Relaxed structures from a DFT study of these cases:
- an O vacancy with added 2 F near the interface of amorphous Al2O3 on amorphous InGaZnO4
- an O vacancy near the interface of amorphous Al2O3 on amorphous InGaZnO4

They can include metastable forms and reference structures, such as a clean host or a free molecule. Learned potentials proposed many of the starting structures, and made any amorphous part.

A periodic cell (Al52F2Ga20In20O157Zn20), relaxed in HSE06:
271
Lattice="11 0 0 0 11 0 0 0 25.6374" pbc="T T T"
O 5.319 7.053 0.107
O 0.24 9.943 0.196
Ga 8.279 3.725 0.265
In 2.517 3.924 0.466
Zn 6.953 0.331 0.653
Zn 3.554 0.56 0.665
Ga 5.577 5.301 0.992
O 8.953 5.279 1.012
In 9.267 9.017 1.025
O 5.838 3.265 1.131
In 10.909 6.135 1.124
In 3.45 7.475 1.085
O 1.353 7.744 1.152
O 3.74 5.351 1.353
F 7.356 7.789 1.352
O 3.053 2.222 1.626
O 9.035 2.639 1.591
Zn 10.936 2.9 1.633
O 3.303 9.832 1.569
O 0.366 0.965 1.718
Zn 1.419 9.745 1.813
O 0.861 4.491 2.184
O 5.793 0.32 2.281
Ga 5.775 2.14 2.532
O 9.734 7.489 2.498
O 8.757 10.54 2.465
O 6.311 5.614 2.752
Zn 8.385 5.852 2.83
O 4.313 7.726 3.006
Ga 10.317 0.286 3.057
Ga 2.826 2.044 3.424
In 4.24 9.906 3.441
Zn 8.821 2.885 3.499
O 0.389 9.749 3.486
O 1.135 6.74 3.727
O 7.126 2.078 3.788
O 4.582 2.689 3.857
Zn 4.984 4.704 3.919
Ga 10.79 7.972 3.925
Ga 1.353 4.895 3.954
O 2.885 0.373 4.117
In 7.354 10.938 4.118
O 9.244 4.598 4.191
In 6.023 7.376 4.226
O 1.616 3.024 4.344
Zn 2.95 7.117 4.285
O 10.075 1.467 4.448
O 5.988 9.431 4.399
O 3.215 5.178 4.562
O 7.873 6.946 4.971
Zn 1.597 10.192 5.022
O 2.984 8.859 5.093
Ga 5.701 2.443 5.475
O 6.157 4.25 5.474
O 8.72 10.093 5.483
Zn 0.135 2.975 5.671
O 10.618 8.135 5.715
O 6.582 0.925 5.935
O 0.849 4.93 5.878
In 8.225 5.049 5.902
O 5.04 6.877 6.069
In 9.762 0.555 6.45
In 2.788 4.067 6.375
In 8.64 8.253 6.534
O 4.146 2.357 6.576
Zn 0.275 6.574 6.696
O 0.813 10.761 6.714
In 3.881 8.342 6.909
O 9.745 2.606 7.016
Zn 2.747 0.976 7.11
O 1.5 2.56 7.183
Zn 5.626 5.437 7.347
O 9.375 6.338 7.331
O 4.151 10.436 7.281
O 1.734 7.737 7.593
O 7.426 4.453 7.735
In 6.378 10.85 7.656
O 7.058 8.842 7.796
Ga 0.827 9.347 7.922
O 3.999 4.529 7.993
O 8.449 0.443 8.127
In 8.091 2.577 8.469
Ga 4.429 2.75 8.55
O 6.094 1.912 8.655
O 10.144 9.089 8.659
In 0.254 3.032 8.82
Zn 8.544 5.533 8.972
O 4.201 8.363 9.002
O 3.341 1.202 9.122
Ga 3.892 10.262 9.173
O 5.922 6.141 9.251
O 1.986 9.807 9.352
O 10.981 1.12 9.588
O 9.426 3.802 9.6
Zn 2.276 7.631 9.56
In 6.296 8.166 9.636
O 5.704 10.408 9.77
In 9.385 10.918 9.948
O 1.7 3.915 9.993
Ga 9.996 7.916 10.146
Zn 1.681 0.533 10.189
O 8.341 7.061 10.212
O 4.536 3.462 10.361
Ga 4.717 5.321 10.36
O 0.508 6.95 10.38
Zn 6.151 1.251 10.558
O 8.106 1.478 10.585
O 3.236 6.464 10.757
Ga 2.888 3.038 11.18
O 9.761 9.383 11.31
In 1.245 5.364 11.577
In 9.192 2.833 11.705
O 2.198 1.447 11.76
O 5.896 8.508 11.942
O 3.381 9.381 11.896
O 5.463 5.95 12.016
Zn 7.555 6.262 11.961
Ga 4.234 7.541 11.997
O 10.952 3.719 12.146
O 5.282 1.235 12.254
O 8.148 4.513 12.407
Zn 4.996 10.351 12.436
O 2.871 4.295 12.49
O 10.176 1.174 12.863
Ga 9.803 8.916 13.099
Ga 1.003 1.309 13.151
O 8.297 7.747 13.197
O 0.56 8.267 13.44
Ga 2.291 9.125 13.381
Zn 4.361 4.934 13.453
O 3.298 7.341 13.537
O 0.612 5.593 13.642
Ga 5.943 2.06 13.723
O 7.797 2.2 13.829
Ga 6.69 8.431 13.764
Al 0.011 3.989 13.892
O 5.886 3.864 14.02
O 1.541 10.767 13.987
Al 7.78 4.062 14.074
O 6.25 10.182 14.076
O 1.063 2.668 14.368
O 9.496 9.921 14.581
Al 0.671 6.954 14.66
In 9.306 1.051 14.818
O 9.507 3.875 14.846
O 7.484 5.563 15.061
O 3.102 9.211 15.139
O 5.763 7.597 15.226
O 5.321 1.449 15.399
O 4.154 5.693 15.395
Al 3.66 7.496 15.361
O 10.211 7.206 15.594
Al 1.955 10.419 15.74
Al 6.189 10.923 15.679
O 1.992 6.746 15.755
O 3.086 3.413 15.93
Al 5.853 5.658 15.853
Al 9.839 8.943 16.024
Al 1.409 2.542 16.145
Al 8.656 6.464 16.077
O 7.832 0.279 16.229
Al 2.514 5.07 16.198
O 2.235 1.007 16.345
O 10.548 1.88 16.41
O 8.211 8.222 16.375
O 0.451 9.625 16.421
Al 4.594 2.725 16.481
O 0.727 4.274 16.463
Al 9.855 3.564 16.687
O 5.76 4.066 16.808
O 5.536 9.741 16.786
Al 6.52 8.211 16.932
O 8.096 2.767 17.198
O 8.935 5.115 17.214
O 3.989 7.669 17.335
O 6.667 6.375 17.377
Al 7.31 4.266 17.626
O 2.705 10.129 17.675
Al 7.901 1.126 17.782
Al 4.208 9.33 17.87
O 4.27 1.873 17.98
O 2.615 5.256 17.967
Al 0.98 9.527 18.137
Al 2.606 1.015 18.199
O 1.528 2.528 18.151
O 10.273 3.459 18.545
Al 1.115 4.321 18.495
Al 2.841 6.907 18.473
O 1.407 7.9 18.643
O 10.214 9.048 18.645
O 6.49 0.527 18.659
O 9.334 0.782 18.749
Al 10.889 1.776 18.733
O 6.766 8.496 18.704
O 0.866 0.173 18.857
O 0.082 5.72 18.913
Al 7.199 6.803 19.138
Al 9.436 5.002 19.24
O 7.492 4.646 19.336
Al 10.682 7.396 19.314
O 8.925 6.791 19.369
Al 5.091 1.431 19.509
O 4.57 9.442 19.598
Al 9.468 10.282 19.669
Al 6.35 9.924 19.8
O 3.294 0.812 19.964
O 3.53 6.766 20.112
O 1.813 4.255 20.329
O 5.957 2.772 20.445
O 6.013 6.32 20.354
O 0.428 1.858 20.523
O 7.977 10.147 20.508
Al 0.999 0.151 20.727
Al 6.19 4.564 20.744
O 2.001 9.663 20.814
O 5.601 0.335 20.92
O 9.757 4.66 20.977
Al 2.94 5.411 21.046
Al 3.732 10.31 20.988
O 0.078 7.419 21.055
O 10.418 10.405 21.101
Al 4.966 7.499 21.212
Al 1.305 2.993 21.449
O 6.221 8.766 21.512
O 4.363 4.515 21.621
Al 1.691 8.102 21.736
Al 6.576 1.651 21.787
Al 0.102 5.675 21.78
O 3.597 8.434 22.086
Al 7.59 9.648 22.148
O 8.23 2.348 22.2
O 1.863 6.267 22.154
O 7.179 4.862 22.299
Al 8.823 4.146 22.379
O 2.665 2.412 22.484
O 1.06 0.315 22.564
O 0.495 3.974 22.638
O 3.901 10.94 22.789
Al 4.116 3.312 22.876
Al 10.569 10.311 22.865
O 7.048 0.162 23.029
O 5.119 6.699 22.989
O 9.054 9.105 22.97
O 5.594 2.384 23.11
O 9.893 5.986 23.098
Al 2.492 0.83 23.315
O 0.56 8.687 23.285
Al 9.942 7.666 23.479
Al 6.473 5.802 23.623
Al 4.178 8.034 23.726
Al 8.621 1.681 23.805
Al 5.391 10.882 23.758
O 9.986 0.585 24.128
O 9.288 3.557 24.139
F 7.452 7.192 24.238
Al 0.061 3.97 24.308
O 5.399 9.197 24.346
O 4.03 3.537 24.634
O 2.77 8.082 24.745
O 2.129 0.589 24.976
Al 5.683 2.7 24.981
O 6.577 4.675 25.005
O 7.48 2.042 25.136
Al 1.021 8.43 25.089
O 5.183 0.886 25.218
O 0.985 5.155 25.207
O 10.264 7.67 25.237
O 0.535 2.611 25.34
Al 0.412 0.774 25.483
Al 6.565 8.31 25.45
O 7.654 9.722 25.56

A periodic cell (Al52F2Ga20In20O157Zn20), relaxed in HSE06:
271
Lattice="11 0 0 0 11 0 0 0 25.6374" pbc="T T T"
Ga 8.415 3.716 0.13
O 7.699 9.552 0.071
O 0.289 9.986 0.142
In 2.641 4.01 0.384
Zn 3.552 0.629 0.666
Zn 7.077 0.286 0.814
Ga 5.777 5.257 0.919
O 8.983 5.327 0.974
In 9.451 9.122 0.998
O 3.939 5.547 1.079
In 10.943 6.167 1.128
O 5.806 3.263 1.154
In 3.442 7.602 1.183
O 1.347 7.807 1.153
F 5.521 8.691 1.326
Zn -0.001 2.976 1.514
O 3.026 2.32 1.614
O 9.079 2.711 1.569
O 3.23 9.926 1.626
O 0.354 1.003 1.655
Zn 1.365 9.906 1.808
O 0.867 4.55 2.204
O 5.81 0.366 2.376
O 8.694 10.673 2.368
O 9.594 7.585 2.489
Ga 5.779 2.187 2.573
O 6.341 5.704 2.718
Zn 8.394 5.838 2.8
Ga 10.255 0.411 3
O 4.165 7.691 3.15
Ga 2.8 2.114 3.415
Zn 8.827 2.962 3.459
O 0.278 9.824 3.458
In 4.187 9.934 3.475
O 1 6.789 3.735
O 7.133 2.17 3.824
O 4.556 2.763 3.859
Zn 4.952 4.786 3.893
Ga 10.672 8.047 3.926
Ga 1.28 4.937 3.974
O 2.835 0.439 4.112
In 7.285 10.994 4.13
O 9.23 4.668 4.197
In 5.944 7.413 4.293
O 10.048 1.532 4.432
O 1.591 3.069 4.366
Zn 2.784 7.173 4.393
O 5.925 9.465 4.443
O 3.161 5.23 4.548
O 7.802 7.005 5.024
Zn 1.509 10.279 4.993
O 2.881 8.937 5.142
O 8.671 10.133 5.445
Ga 5.677 2.518 5.481
O 6.109 4.335 5.46
Zn 0.113 3.002 5.684
O 10.556 8.191 5.724
O 6.531 0.979 5.939
O 0.817 4.975 5.897
In 8.187 5.1 5.903
O 4.96 6.918 6.118
In 9.709 0.595 6.425
In 2.762 4.106 6.369
O 4.122 2.403 6.578
In 8.591 8.305 6.56
Zn 0.221 6.62 6.7
O 0.747 10.804 6.712
In 3.813 8.397 6.935
O 9.714 2.635 7.011
Zn 2.723 1.016 7.111
O 1.476 2.594 7.188
O 9.335 6.374 7.339
O 4.115 10.482 7.299
Zn 5.585 5.478 7.362
O 1.683 7.771 7.603
O 7.389 4.471 7.726
In 6.328 10.898 7.665
O 7.017 8.892 7.817
Ga 0.78 9.386 7.914
O 3.962 4.559 8.004
O 8.412 0.468 8.111
In 8.065 2.601 8.47
Ga 4.395 2.781 8.554
O 6.064 1.942 8.659
O 10.1 9.109 8.658
In 0.228 3.058 8.825
Zn 8.509 5.55 8.971
O 4.157 8.402 9.023
O 3.301 1.24 9.13
Ga 3.852 10.301 9.196
O 5.893 6.171 9.254
O 1.941 9.842 9.346
O 10.933 1.151 9.598
O 9.399 3.825 9.597
Zn 2.238 7.662 9.575
In 6.258 8.197 9.652
O 5.662 10.445 9.787
In 9.348 10.924 9.933
O 1.686 3.921 9.997
Ga 9.969 7.926 10.147
Zn 1.631 0.562 10.191
O 8.316 7.074 10.213
O 4.518 3.475 10.366
Ga 4.69 5.334 10.357
O 0.483 6.961 10.383
Zn 6.12 1.287 10.568
O 8.079 1.489 10.58
O 3.211 6.475 10.754
Ga 2.87 3.038 11.187
O 9.746 9.397 11.307
In 1.231 5.369 11.578
In 9.183 2.821 11.708
O 2.183 1.444 11.766
O 5.883 8.511 11.929
O 3.366 9.377 11.897
O 5.45 5.952 12.011
Zn 7.545 6.254 11.958
Ga 4.221 7.543 11.992
O 10.947 3.705 12.139
O 5.256 1.245 12.264
O 8.14 4.505 12.407
Zn 4.986 10.355 12.43
O 2.859 4.298 12.492
O 10.167 1.168 12.872
Ga 9.797 8.914 13.094
Ga 0.996 1.292 13.163
O 8.29 7.745 13.184
Zn 4.355 4.935 13.45
O 0.551 8.25 13.432
Ga 2.281 9.111 13.383
O 3.296 7.325 13.533
O 0.595 5.577 13.637
Ga 5.931 2.061 13.732
O 7.785 2.188 13.824
Ga 6.684 8.421 13.759
Al 0.007 3.968 13.886
O 5.882 3.867 14.031
O 1.524 10.746 13.993
Al 7.783 4.049 14.075
O 6.243 10.172 14.064
O 1.064 2.656 14.374
O 9.499 9.91 14.582
Al 0.665 6.938 14.653
In 9.297 1.048 14.827
O 9.508 3.841 14.844
O 7.492 5.547 15.057
O 3.096 9.191 15.134
O 5.767 7.578 15.216
O 5.321 1.435 15.402
O 4.158 5.671 15.396
Al 3.663 7.474 15.356
O 10.209 7.181 15.591
O 1.991 6.722 15.74
Al 1.945 10.388 15.747
Al 6.189 10.907 15.67
O 3.086 3.39 15.935
Al 5.86 5.614 15.851
Al 9.837 8.918 16.015
Al 8.658 6.437 16.087
O 7.829 0.257 16.226
Al 1.41 2.517 16.152
Al 2.509 5.048 16.19
O 2.236 0.976 16.339
O 10.554 1.859 16.423
O 8.213 8.2 16.372
O 0.448 9.584 16.432
Al 4.594 2.702 16.493
O 0.722 4.253 16.483
Al 9.866 3.548 16.701
O 5.772 4.034 16.822
O 5.543 9.721 16.774
Al 6.52 8.184 16.919
O 8.108 2.73 17.193
O 8.947 5.086 17.21
O 4 7.651 17.313
O 6.682 6.343 17.374
Al 7.334 4.229 17.638
O 2.699 10.088 17.669
Al 7.903 1.093 17.785
O 2.615 5.239 17.95
Al 4.215 9.311 17.852
O 4.266 1.827 17.978
O 1.53 2.49 18.138
Al 2.6 0.972 18.194
Al 0.985 9.474 18.152
Al 1.151 4.278 18.519
Al 2.877 6.876 18.466
O 10.267 3.427 18.577
O 6.497 0.492 18.671
O 9.338 0.743 18.747
Al 10.893 1.742 18.724
O 1.417 7.837 18.656
O 6.785 8.468 18.69
O 10.232 8.997 18.669
O 0.867 0.138 18.848
O 0.116 5.638 19.073
Al 7.228 6.785 19.122
Al 9.44 4.936 19.339
Al 10.693 7.344 19.349
O 7.531 4.556 19.355
O 8.945 6.734 19.362
Al 5.077 1.366 19.505
O 4.585 9.425 19.571
Al 9.49 10.247 19.671
Al 6.365 9.875 19.805
O 3.306 0.75 19.963
O 3.647 6.69 20.052
O 1.951 4.155 20.268
O 5.947 2.721 20.43
O 6.092 6.272 20.355
O 0.455 1.839 20.509
O 7.999 10.109 20.509
Al 1.002 0.131 20.721
Al 6.205 4.524 20.763
O 1.973 9.619 20.784
O 5.63 0.273 20.94
Al 3.015 5.356 20.992
Al 3.709 10.214 20.984
O 9.693 4.666 21.121
O 0.03 7.393 21.095
O 10.432 10.381 21.104
Al 5.022 7.425 21.194
Al 1.405 2.938 21.416
O 6.258 8.714 21.469
O 4.422 4.468 21.62
Al 6.575 1.599 21.708
Al 1.641 8.081 21.733
Al 0.182 5.636 21.789
O 1.944 6.272 22.037
O 3.627 8.425 21.99
Al 7.647 9.537 22.131
O 8.218 2.179 22.208
O 7.108 4.718 22.339
O 2.762 2.347 22.435
Al 8.705 3.929 22.381
O 1.078 0.305 22.552
O 0.672 3.967 22.581
O 3.888 10.871 22.79
Al 4.2 3.237 22.852
Al 10.636 10.213 22.86
O 5.17 6.704 22.982
O 9.126 9.054 22.966
O 7.142 0.037 23.09
O 5.595 2.146 23.113
Al 2.512 0.811 23.296
O 10.397 5.931 23.346
O 0.684 8.699 23.29
F 7.993 6.904 23.617
Al 9.753 7.504 23.584
Al 4.186 8.065 23.611
Al 8.447 1.27 23.748
Al 6.551 5.827 23.742
Al 5.392 10.967 23.732
O 9.983 0.483 24.104
O 9.306 3.685 24.075
Al 0.063 4.221 24.192
O 5.4 9.216 24.248
O 4.132 3.493 24.598
O 2.898 8.07 24.795
O 6.704 4.403 24.936
O 2.141 0.673 24.966
Al 5.78 2.651 25.009
Al 1.073 8.427 25.053
O 7.553 1.879 25.159
O 0.468 2.708 25.234
O 5.224 0.841 25.284
O 1.115 5.204 25.253
O 10.282 7.706 25.272
Al 0.401 0.874 25.387
O 6.197 6.756 25.395
Al 6.37 8.479 25.507
